Relaxed crystal structures

LiBr (Fm-3m), relaxed in HSE06:
{"group": "Fm-3m", "cell": {"a": 5.481}, "sites": [["Li", "4a", 0, 0, 0], ["Br", "4b", 0.5, 0.5, 0.5]]}
